Relaxed structures from a DFT study of SiCl3F adsorbed on Ni/Si-terminated NiSi(111)

They can include metastable forms and reference structures, such as a clean host or a free molecule. Learned potentials proposed many of the starting structures, and made any amorphous part.

A slab (Cl3FNi42Si49), relaxed in rev-vdW-DF2 with the first 51 atoms held:
95
Lattice="12.2077 0 0 -3.6401 9.4845 0 0 0 27.5" pbc="T T F"
Si 10.925 0.632 6
Si 5.643 3.794 6
Si 0.36 6.955 6
Ni 10.224 2.833 6.214
Ni 4.942 5.995 6.214
Ni -0.341 9.156 6.214
Si 5.426 0.475 6.349
Si 0.144 3.637 6.349
Si 7.069 6.798 6.349
Si 1.746 1.488 6.425
Si 8.671 4.65 6.425
Si 3.389 7.811 6.425
Ni 3.874 2.291 6.56
Ni -1.409 5.453 6.56
Ni 5.516 8.614 6.56
Si 8.455 1.331 6.774
Si 3.172 4.492 6.774
Si -2.11 7.654 6.774
Ni 6.365 2.25 7.511
Ni 1.083 5.412 7.511
Ni 8.008 8.573 7.511
Ni -0.119 1.743 7.78
Ni 6.806 4.905 7.78
Ni 1.523 8.066 7.78
Si 9.998 2.662 8.517
Si 4.716 5.824 8.517
Si -0.567 8.985 8.517
Ni 2.372 1.702 8.731
Ni 9.297 4.863 8.731
Ni 4.015 8.025 8.731
Si 6.102 0.357 8.942
Si 4.499 2.505 8.866
Si 0.82 3.518 8.942
Si -0.783 5.667 8.866
Si 7.745 6.68 8.942
Si 6.142 8.828 8.866
Ni 8.229 1.16 9.077
Ni 2.947 4.321 9.077
Ni -2.336 7.483 9.077
Si 0.603 0.2 9.291
Si 7.528 3.361 9.291
Si 2.246 6.522 9.291
Ni 10.721 1.119 10.028
Ni 5.438 4.28 10.028
Ni 0.156 7.441 10.028
Ni 4.236 0.612 10.296
Ni -1.046 3.773 10.296
Ni 5.879 6.934 10.296
Si 2.147 1.531 11.033
Si 9.072 4.692 11.033
Si 3.789 7.854 11.033
Ni 6.724 0.555 11.227
Ni 1.441 3.717 11.227
Ni 8.366 6.878 11.223
Si 8.861 1.344 11.415
Si 3.578 4.505 11.414
Si -1.705 7.667 11.413
Si 5.171 2.364 11.49
Si -0.112 5.528 11.489
Si 6.814 8.688 11.491
Ni 0.381 0.004 11.573
Ni 7.305 3.164 11.57
Ni 2.024 6.327 11.573
Si -0.319 2.224 11.795
Si 6.607 5.386 11.793
Si 1.324 8.548 11.795
Ni 4.481 6.3 12.545
Ni -0.801 9.462 12.544
Ni 9.761 3.14 12.55
Ni 3.284 2.615 12.857
Ni -1.998 5.779 12.858
Ni 4.926 8.94 12.857
Si 6.552 0.297 13.633
Si 1.273 3.455 13.634
Si 8.195 6.617 13.629
Ni 5.714 2.53 13.72
Ni 0.438 5.693 13.718
Ni 7.36 8.854 13.718
Si 0.928 0.043 13.936
Si 7.848 3.204 13.929
Si 2.573 6.37 13.937
Si 9.494 1.244 14.033
Ni -0.502 1.868 13.988
Si 4.21 4.407 14.029
Ni 6.422 5.03 13.984
Si -1.07 7.569 14.03
Ni 1.141 8.192 13.988
Si 4.195 0.91 14.239
Si -1.078 4.074 14.225
Si 5.839 7.237 14.236
F 9.083 3.904 17.007
Cl 9.039 6.843 17.183
Cl 6.418 4.869 17.813
Si 8.434 5.045 17.909
Cl 9.092 4.79 19.809

A slab (Cl3FNi42Si49), relaxed in rev-vdW-DF2 with the first 51 atoms held:
95
Lattice="12.2077 0 0 -3.6401 9.4845 0 0 0 27.5" pbc="T T F"
Si 10.925 0.632 6
Si 5.643 3.794 6
Si 0.36 6.955 6
Ni 10.224 2.833 6.214
Ni 4.942 5.995 6.214
Ni -0.341 9.156 6.214
Si 5.426 0.475 6.349
Si 0.144 3.637 6.349
Si 7.069 6.798 6.349
Si 1.746 1.488 6.425
Si 8.671 4.65 6.425
Si 3.389 7.811 6.425
Ni 3.874 2.291 6.56
Ni -1.409 5.453 6.56
Ni 5.516 8.614 6.56
Si 8.455 1.331 6.774
Si 3.172 4.492 6.774
Si -2.11 7.654 6.774
Ni 6.365 2.25 7.511
Ni 1.083 5.412 7.511
Ni 8.008 8.573 7.511
Ni -0.119 1.743 7.78
Ni 6.806 4.905 7.78
Ni 1.523 8.066 7.78
Si 9.998 2.662 8.517
Si 4.716 5.824 8.517
Si -0.567 8.985 8.517
Ni 2.372 1.702 8.731
Ni 9.297 4.863 8.731
Ni 4.015 8.025 8.731
Si 6.102 0.357 8.942
Si 4.499 2.505 8.866
Si 0.82 3.518 8.942
Si -0.783 5.667 8.866
Si 7.745 6.68 8.942
Si 6.142 8.828 8.866
Ni 8.229 1.16 9.077
Ni 2.947 4.321 9.077
Ni -2.336 7.483 9.077
Si 0.603 0.2 9.291
Si 7.528 3.361 9.291
Si 2.246 6.522 9.291
Ni 10.721 1.119 10.028
Ni 5.438 4.28 10.028
Ni 0.156 7.441 10.028
Ni 4.236 0.612 10.296
Ni -1.046 3.773 10.296
Ni 5.879 6.934 10.296
Si 2.147 1.531 11.033
Si 9.072 4.692 11.033
Si 3.789 7.854 11.033
Ni 6.725 0.555 11.227
Ni 1.44 3.717 11.229
Ni 8.366 6.877 11.225
Si 8.862 1.343 11.415
Si 3.578 4.504 11.414
Si -1.705 7.667 11.414
Si 5.172 2.364 11.49
Si -0.112 5.529 11.487
Si 6.814 8.688 11.489
Ni 0.382 0.004 11.573
Ni 7.306 3.164 11.57
Ni 2.025 6.327 11.573
Si -0.318 2.224 11.793
Si 6.608 5.386 11.793
Si 1.325 8.548 11.795
Ni 4.482 6.3 12.544
Ni -0.8 9.461 12.543
Ni 9.759 3.14 12.552
Ni 3.287 2.614 12.857
Ni -1.997 5.78 12.858
Ni 4.927 8.939 12.856
Si 6.555 0.297 13.633
Si 1.278 3.45 13.637
Si 8.196 6.615 13.632
Ni 5.715 2.529 13.721
Ni 0.442 5.691 13.715
Ni 7.363 8.852 13.716
Si 0.931 0.041 13.935
Si 7.847 3.205 13.93
Si 2.576 6.37 13.937
Si 9.495 1.24 14.031
Ni -0.501 1.865 13.986
Si 4.211 4.406 14.029
Ni 6.422 5.03 13.985
Si -1.067 7.569 14.031
Ni 1.144 8.191 13.988
Si 4.197 0.908 14.239
Si -1.071 4.073 14.211
Si 5.841 7.237 14.234
Cl 8.973 6.973 17.199
Cl 9.352 3.663 17.317
Cl 6.339 5.012 17.814
Si 8.333 5.254 18.072
F 8.638 5.343 19.626

A slab (Cl3FNi42Si49), relaxed in rev-vdW-DF2 with the first 51 atoms held:
95
Lattice="12.2077 0 0 -3.6401 9.4845 0 0 0 27.5" pbc="T T F"
Si 10.925 0.632 6
Si 5.643 3.794 6
Si 0.36 6.955 6
Ni 10.224 2.833 6.214
Ni 4.942 5.995 6.214
Ni -0.341 9.156 6.214
Si 5.426 0.475 6.349
Si 0.144 3.637 6.349
Si 7.069 6.798 6.349
Si 1.746 1.488 6.425
Si 8.671 4.65 6.425
Si 3.389 7.811 6.425
Ni 3.874 2.291 6.56
Ni -1.409 5.453 6.56
Ni 5.516 8.614 6.56
Si 8.455 1.331 6.774
Si 3.172 4.492 6.774
Si -2.11 7.654 6.774
Ni 6.365 2.25 7.511
Ni 1.083 5.412 7.511
Ni 8.008 8.573 7.511
Ni -0.119 1.743 7.78
Ni 6.806 4.905 7.78
Ni 1.523 8.066 7.78
Si 9.998 2.662 8.517
Si 4.716 5.824 8.517
Si -0.567 8.985 8.517
Ni 2.372 1.702 8.731
Ni 9.297 4.863 8.731
Ni 4.015 8.025 8.731
Si 6.102 0.357 8.942
Si 4.499 2.505 8.866
Si 0.82 3.518 8.942
Si -0.783 5.667 8.866
Si 7.745 6.68 8.942
Si 6.142 8.828 8.866
Ni 8.229 1.16 9.077
Ni 2.947 4.321 9.077
Ni -2.336 7.483 9.077
Si 0.603 0.2 9.291
Si 7.528 3.361 9.291
Si 2.246 6.522 9.291
Ni 10.721 1.119 10.028
Ni 5.438 4.28 10.028
Ni 0.156 7.441 10.028
Ni 4.236 0.612 10.296
Ni -1.046 3.773 10.296
Ni 5.879 6.934 10.296
Si 2.147 1.531 11.033
Si 9.072 4.692 11.033
Si 3.789 7.854 11.033
Ni 6.724 0.555 11.227
Ni 1.44 3.718 11.229
Ni 8.367 6.878 11.225
Si 8.862 1.343 11.415
Si 3.578 4.503 11.414
Si -1.705 7.667 11.414
Si 5.172 2.364 11.489
Si -0.111 5.529 11.486
Si 6.814 8.688 11.489
Ni 0.382 0.003 11.573
Ni 7.306 3.164 11.571
Ni 2.025 6.327 11.573
Si -0.317 2.223 11.793
Si 6.609 5.386 11.792
Si 1.325 8.548 11.795
Ni 9.76 3.138 12.549
Ni 4.483 6.299 12.543
Ni -0.8 9.461 12.544
Ni 3.288 2.613 12.857
Ni -1.997 5.779 12.857
Ni 4.927 8.939 12.856
Si 6.554 0.295 13.633
Si 1.281 3.447 13.638
Si 8.197 6.616 13.631
Ni 5.716 2.528 13.721
Ni 0.443 5.689 13.714
Ni 7.362 8.851 13.716
Si 0.93 0.036 13.938
Si 7.849 3.202 13.931
Si 2.577 6.37 13.937
Si 9.496 1.241 14.034
Ni -0.5 1.862 13.985
Si 4.213 4.406 14.03
Ni 6.424 5.028 13.984
Si -1.069 7.566 14.034
Ni 1.143 8.189 13.988
Si 4.197 0.907 14.238
Si -1.068 4.069 14.203
Si 5.841 7.235 14.231
F 8.859 6.699 16.88
Cl 9.417 3.841 17.308
Cl 6.454 5.283 17.839
Si 8.463 5.538 17.894
Cl 9.074 6.09 19.746

A slab (Cl3FNi42Si49), relaxed in rev-vdW-DF2 with the first 51 atoms held:
95
Lattice="12.2077 0 0 -3.6401 9.4845 0 0 0 27.5" pbc="T T F"
Si 10.925 0.632 6
Si 5.643 3.794 6
Si 0.36 6.955 6
Ni 10.224 2.833 6.214
Ni 4.942 5.995 6.214
Ni -0.341 9.156 6.214
Si 5.426 0.475 6.349
Si 0.144 3.637 6.349
Si 7.069 6.798 6.349
Si 1.746 1.488 6.425
Si 8.671 4.65 6.425
Si 3.389 7.811 6.425
Ni 3.874 2.291 6.56
Ni -1.409 5.453 6.56
Ni 5.516 8.614 6.56
Si 8.455 1.331 6.774
Si 3.172 4.492 6.774
Si -2.11 7.654 6.774
Ni 6.365 2.25 7.511
Ni 1.083 5.412 7.511
Ni 8.008 8.573 7.511
Ni -0.119 1.743 7.78
Ni 6.806 4.905 7.78
Ni 1.523 8.066 7.78
Si 9.998 2.662 8.517
Si 4.716 5.824 8.517
Si -0.567 8.985 8.517
Ni 2.372 1.702 8.731
Ni 9.297 4.863 8.731
Ni 4.015 8.025 8.731
Si 6.102 0.357 8.942
Si 4.499 2.505 8.866
Si 0.82 3.518 8.942
Si -0.783 5.667 8.866
Si 7.745 6.68 8.942
Si 6.142 8.828 8.866
Ni 8.229 1.16 9.077
Ni 2.947 4.321 9.077
Ni -2.336 7.483 9.077
Si 0.603 0.2 9.291
Si 7.528 3.361 9.291
Si 2.246 6.522 9.291
Ni 10.721 1.119 10.028
Ni 5.438 4.28 10.028
Ni 0.156 7.441 10.028
Ni 4.236 0.612 10.296
Ni -1.046 3.773 10.296
Ni 5.879 6.934 10.296
Si 2.147 1.531 11.033
Si 9.072 4.692 11.033
Si 3.789 7.854 11.033
Ni 6.725 0.555 11.226
Ni 1.44 3.717 11.23
Ni 8.367 6.877 11.226
Si 8.862 1.343 11.416
Si 3.578 4.503 11.414
Si -1.705 7.666 11.414
Si 5.171 2.363 11.49
Si -0.113 5.529 11.485
Si 6.813 8.688 11.488
Ni 0.381 0.004 11.572
Ni 7.305 3.163 11.569
Ni 2.025 6.327 11.572
Si -0.318 2.223 11.794
Si 6.607 5.385 11.793
Si 1.325 8.548 11.794
Ni 9.76 3.139 12.55
Ni 4.481 6.299 12.542
Ni -0.8 9.461 12.543
Ni 3.287 2.613 12.858
Ni -1.997 5.778 12.862
Ni 4.926 8.939 12.857
Si 6.553 0.295 13.633
Si 1.277 3.448 13.639
Si 8.194 6.614 13.631
Ni 5.715 2.528 13.721
Ni 0.444 5.687 13.709
Ni 7.36 8.851 13.715
Si 0.929 0.037 13.937
Si 7.848 3.206 13.927
Si 2.576 6.369 13.936
Si 9.495 1.241 14.035
Ni -0.501 1.863 13.987
Si 4.212 4.406 14.032
Ni 6.42 5.028 13.983
Si -1.067 7.568 14.029
Ni 1.143 8.189 13.986
Si 4.197 0.906 14.24
Si -1.072 4.069 14.215
Si 5.838 7.232 14.234
Cl 9.005 3.95 17.332
Cl 8.4 7.234 17.316
Cl -0.683 6.112 17.605
Si 9.58 5.759 18.058
F 9.423 5.732 19.636

A slab (Cl3FNi42Si49), relaxed in rev-vdW-DF2 with the first 51 atoms held:
95
Lattice="12.2077 0 0 -3.6401 9.4845 0 0 0 27.5" pbc="T T F"
Si 10.925 0.632 6
Si 5.643 3.794 6
Si 0.36 6.955 6
Ni 10.224 2.833 6.214
Ni 4.942 5.995 6.214
Ni -0.341 9.156 6.214
Si 5.426 0.475 6.349
Si 0.144 3.637 6.349
Si 7.069 6.798 6.349
Si 1.746 1.488 6.425
Si 8.671 4.65 6.425
Si 3.389 7.811 6.425
Ni 3.874 2.291 6.56
Ni -1.409 5.453 6.56
Ni 5.516 8.614 6.56
Si 8.455 1.331 6.774
Si 3.172 4.492 6.774
Si -2.11 7.654 6.774
Ni 6.365 2.25 7.511
Ni 1.083 5.412 7.511
Ni 8.008 8.573 7.511
Ni -0.119 1.743 7.78
Ni 6.806 4.905 7.78
Ni 1.523 8.066 7.78
Si 9.998 2.662 8.517
Si 4.716 5.824 8.517
Si -0.567 8.985 8.517
Ni 2.372 1.702 8.731
Ni 9.297 4.863 8.731
Ni 4.015 8.025 8.731
Si 6.102 0.357 8.942
Si 4.499 2.505 8.866
Si 0.82 3.518 8.942
Si -0.783 5.667 8.866
Si 7.745 6.68 8.942
Si 6.142 8.828 8.866
Ni 8.229 1.16 9.077
Ni 2.947 4.321 9.077
Ni -2.336 7.483 9.077
Si 0.603 0.2 9.291
Si 7.528 3.361 9.291
Si 2.246 6.522 9.291
Ni 10.721 1.119 10.028
Ni 5.438 4.28 10.028
Ni 0.156 7.441 10.028
Ni 4.236 0.612 10.296
Ni -1.046 3.773 10.296
Ni 5.879 6.934 10.296
Si 2.147 1.531 11.033
Si 9.072 4.692 11.033
Si 3.789 7.854 11.033
Ni 6.723 0.556 11.229
Ni 1.442 3.716 11.225
Ni 8.367 6.878 11.227
Si 8.861 1.342 11.414
Si 3.578 4.505 11.414
Si -1.704 7.666 11.415
Si 5.171 2.368 11.486
Si -0.111 5.527 11.489
Si 6.814 8.687 11.49
Ni 0.381 0.003 11.571
Ni 7.307 3.166 11.573
Ni 2.024 6.327 11.573
Si -0.317 2.224 11.792
Si 6.607 5.386 11.795
Si 1.326 8.547 11.793
Ni 9.765 3.138 12.543
Ni 4.482 6.299 12.545
Ni -0.806 9.462 12.549
Ni 3.286 2.618 12.857
Ni -1.999 5.779 12.856
Ni 4.93 8.936 12.857
Si 6.563 0.287 13.637
Si 1.272 3.456 13.631
Si 8.196 6.619 13.633
Ni 5.725 2.529 13.714
Ni 0.436 5.69 13.716
Ni 7.358 8.852 13.721
Si 0.923 0.042 13.931
Si 7.859 3.209 13.937
Si 2.572 6.359 13.938
Si 9.495 1.245 14.03
Ni -0.502 1.868 13.984
Si 4.213 4.405 14.034
Ni 6.425 5.028 13.988
Si -1.07 7.565 14.034
Ni 1.142 8.186 13.986
Si 4.214 0.908 14.203
Si -1.085 4.074 14.23
Si 5.839 7.231 14.239
F 1.862 3.63 16.896
Cl 2.494 0.782 17.284
Cl -0.501 2.143 17.85
Si 1.501 2.448 17.897
Cl 2.109 2.99 19.753
